Relaxed structures from a DFT study of these cases:
- Br in place of one Ir atom 2.2 Å below the Ir(111) surface
- Br in place of one Ir atom 4.4 Å below the Ir(111) surface

They can include metastable forms, forms that only their symmetry keeps from distorting, and reference structures, such as a clean host or a free molecule. Many lattices were held, and may come from another functional. Learned potentials proposed many of the starting structures, and made any amorphous part.

A slab (1 Br and 53 Ir atoms), relaxed in rev-vdW-DF2 with the first 18 atoms held:
54
Lattice="8.1915 0 0 -4.0958 7.0941 0 0 0 24.6" pbc="T T F"
Ir 1.365 0.788 5.5
Ir 4.096 0.788 5.5
Ir 6.826 0.788 5.5
Ir 0 3.153 5.5
Ir 2.731 3.153 5.5
Ir 5.461 3.153 5.5
Ir -1.365 5.518 5.5
Ir 1.365 5.518 5.5
Ir 4.096 5.518 5.5
Ir 0 0 7.73
Ir 2.731 0 7.73
Ir 5.461 0 7.73
Ir -1.365 2.365 7.73
Ir 1.365 2.365 7.73
Ir 4.096 2.365 7.73
Ir -2.73 4.729 7.73
Ir 0 4.729 7.73
Ir 2.73 4.729 7.73
Ir 0 1.578 9.933
Ir 2.731 1.579 9.936
Ir 5.461 1.578 9.933
Ir 1.368 3.941 9.934
Ir 4.093 3.941 9.933
Ir -2.736 6.31 9.933
Ir 0.006 6.31 9.933
Ir 2.731 6.306 9.937
Ir -1.365 3.941 9.97
Ir -1.365 5.539 12.144
Ir 1.362 0.789 12.171
Ir 4.099 0.789 12.171
Ir 6.826 0.791 12.162
Ir 0.003 3.157 12.176
Ir 2.73 3.153 12.169
Ir 5.458 3.157 12.176
Ir 1.358 5.514 12.174
Ir 4.103 5.514 12.174
Ir 0.014 -0.001 14.382
Ir 2.731 0.036 14.402
Ir 5.447 0 14.382
Ir 1.398 2.346 14.415
Ir 4.063 2.347 14.415
Ir -1.365 2.37 14.356
Ir 0.001 4.715 14.388
Ir 2.73 4.701 14.393
Ir 5.46 4.715 14.389
Ir -0.041 1.556 16.53
Ir 5.502 1.556 16.531
Ir -2.727 6.304 16.533
Ir -0.004 6.305 16.533
Ir -1.364 3.931 16.554
Ir 1.309 3.964 16.572
Ir 4.152 3.965 16.573
Ir 2.73 6.33 16.574
Br 2.731 3.334 18.562

A slab (1 Br and 53 Ir atoms), relaxed in rev-vdW-DF2 with the first 18 atoms held:
54
Lattice="8.1915 0 0 -4.0958 7.0941 0 0 0 24.6" pbc="T T F"
Ir 1.365 0.788 5.5
Ir 4.096 0.788 5.5
Ir 6.826 0.788 5.5
Ir 0 3.153 5.5
Ir 2.731 3.153 5.5
Ir 5.461 3.153 5.5
Ir -1.365 5.518 5.5
Ir 1.365 5.518 5.5
Ir 4.096 5.518 5.5
Ir 0 0 7.73
Ir 2.731 0 7.73
Ir 5.461 0 7.73
Ir -1.365 2.365 7.73
Ir 1.365 2.365 7.73
Ir 4.096 2.365 7.73
Ir -2.73 4.729 7.73
Ir 0 4.729 7.73
Ir 2.73 4.729 7.73
Ir 0.002 1.573 9.93
Ir 2.733 1.577 9.938
Ir 5.46 1.577 9.933
Ir 1.371 3.941 9.935
Ir 4.096 3.939 9.933
Ir -2.733 6.309 9.93
Ir 0.003 6.31 9.935
Ir 2.733 6.307 9.937
Ir -1.364 3.942 9.97
Ir 1.363 0.787 12.164
Ir 4.099 0.786 12.175
Ir 6.828 0.79 12.163
Ir 0.011 3.152 12.168
Ir 2.731 3.156 12.175
Ir 5.461 3.153 12.177
Ir -1.36 5.528 12.168
Ir 1.358 5.513 12.161
Ir 4.099 5.518 12.163
Ir 0.013 0.007 14.374
Ir 2.726 0.042 14.418
Ir 5.448 0.015 14.392
Ir 1.4 2.339 14.418
Ir 4.069 2.349 14.4
Ir 6.814 2.365 14.378
Ir -0.012 4.723 14.36
Ir 2.738 4.71 14.393
Ir 5.455 4.718 14.378
Ir -0.008 1.572 16.533
Ir -1.343 3.955 16.54
Ir 1.329 3.973 16.529
Ir -2.738 6.3 16.533
Ir 0.011 6.259 16.529
Ir 5.494 1.54 16.577
Ir 4.081 3.985 16.577
Ir 2.728 6.303 16.579
Br 4.211 2.43 18.556

A slab (1 Br and 53 Ir atoms), relaxed in rev-vdW-DF2 with the first 18 atoms held:
54
Lattice="8.1915 0 0 -4.0958 7.0941 0 0 0 24.6" pbc="T T F"
Ir 1.365 0.788 5.5
Ir 4.096 0.788 5.5
Ir 6.826 0.788 5.5
Ir 0 3.153 5.5
Ir 2.731 3.153 5.5
Ir 5.461 3.153 5.5
Ir -1.365 5.518 5.5
Ir 1.365 5.518 5.5
Ir 4.096 5.518 5.5
Ir 0 0 7.73
Ir 2.731 0 7.73
Ir 5.461 0 7.73
Ir -1.365 2.365 7.73
Ir 1.365 2.365 7.73
Ir 4.096 2.365 7.73
Ir -2.73 4.729 7.73
Ir 0 4.729 7.73
Ir 2.73 4.729 7.73
Ir -0.001 1.575 9.934
Ir 2.732 1.575 9.933
Ir 5.461 1.58 9.941
Ir -1.363 3.94 9.937
Ir 1.366 3.943 9.934
Ir 4.094 3.94 9.937
Ir -2.73 6.308 9.937
Ir -0.003 6.304 9.941
Ir 2.734 6.304 9.941
Ir 1.365 0.783 12.172
Ir 4.092 0.79 12.151
Ir 6.83 0.789 12.153
Ir 5.461 3.133 12.177
Ir -0.004 3.155 12.171
Ir 2.735 3.155 12.172
Ir -1.348 5.527 12.176
Ir 1.366 5.514 12.153
Ir 4.079 5.527 12.177
Ir 0.031 0.007 14.378
Ir 2.698 0.008 14.377
Ir -1.342 2.386 14.377
Ir 1.364 2.365 14.4
Ir 4.072 2.389 14.377
Ir -2.73 4.729 14.419
Ir -0.007 4.698 14.377
Ir 2.74 4.699 14.378
Br 5.441 0.011 14.863
Ir -0.058 1.543 16.575
Ir 2.785 1.545 16.578
Ir -1.312 3.91 16.596
Ir 4.041 3.912 16.596
Ir 1.365 4.008 16.575
Ir -2.733 6.367 16.596
Ir 5.46 1.722 16.69
Ir -0.127 6.233 16.69
Ir 2.851 6.236 16.681

A slab (1 Br and 53 Ir atoms), relaxed in rev-vdW-DF2 with the first 18 atoms held:
54
Lattice="8.1915 0 0 -4.0958 7.0941 0 0 0 24.6" pbc="T T F"
Ir 1.365 0.788 5.5
Ir 4.096 0.788 5.5
Ir 6.826 0.788 5.5
Ir 0 3.153 5.5
Ir 2.731 3.153 5.5
Ir 5.461 3.153 5.5
Ir -1.365 5.518 5.5
Ir 1.365 5.518 5.5
Ir 4.096 5.518 5.5
Ir 0 0 7.73
Ir 2.731 0 7.73
Ir 5.461 0 7.73
Ir -1.365 2.365 7.73
Ir 1.365 2.365 7.73
Ir 4.096 2.365 7.73
Ir -2.73 4.729 7.73
Ir 0 4.729 7.73
Ir 2.73 4.729 7.73
Ir 0.004 1.579 9.944
Ir 5.463 1.581 9.944
Ir -1.375 3.904 9.906
Ir -2.767 6.317 9.907
Ir 0.018 6.317 9.892
Ir 2.737 6.305 9.944
Ir 2.727 1.567 9.954
Ir 1.355 3.943 9.954
Ir 4.105 3.947 9.96
Br -1.137 5.638 12.143
Ir 1.338 0.817 12.194
Ir 4.115 0.849 12.201
Ir 6.835 0.793 12.205
Ir 0.01 3.115 12.193
Ir 5.45 3.148 12.197
Ir 2.739 3.158 12.192
Ir 1.43 5.506 12.201
Ir 4.089 5.512 12.197
Ir -1.366 2.38 14.407
Ir 1.371 2.368 14.426
Ir 4.102 2.373 14.429
Ir 2.741 4.73 14.429
Ir -4.083 7.086 14.407
Ir 1.359 7.091 14.42
Ir 2.724 0.025 14.501
Ir 0.018 4.713 14.502
Ir 5.447 4.722 14.479
Ir -0.001 1.576 16.602
Ir 2.733 1.605 16.637
Ir 5.467 1.576 16.608
Ir -1.369 3.931 16.627
Ir 1.392 3.928 16.637
Ir 4.079 3.932 16.64
Ir -2.741 6.308 16.627
Ir 0.014 6.314 16.629
Ir 2.732 6.312 16.608
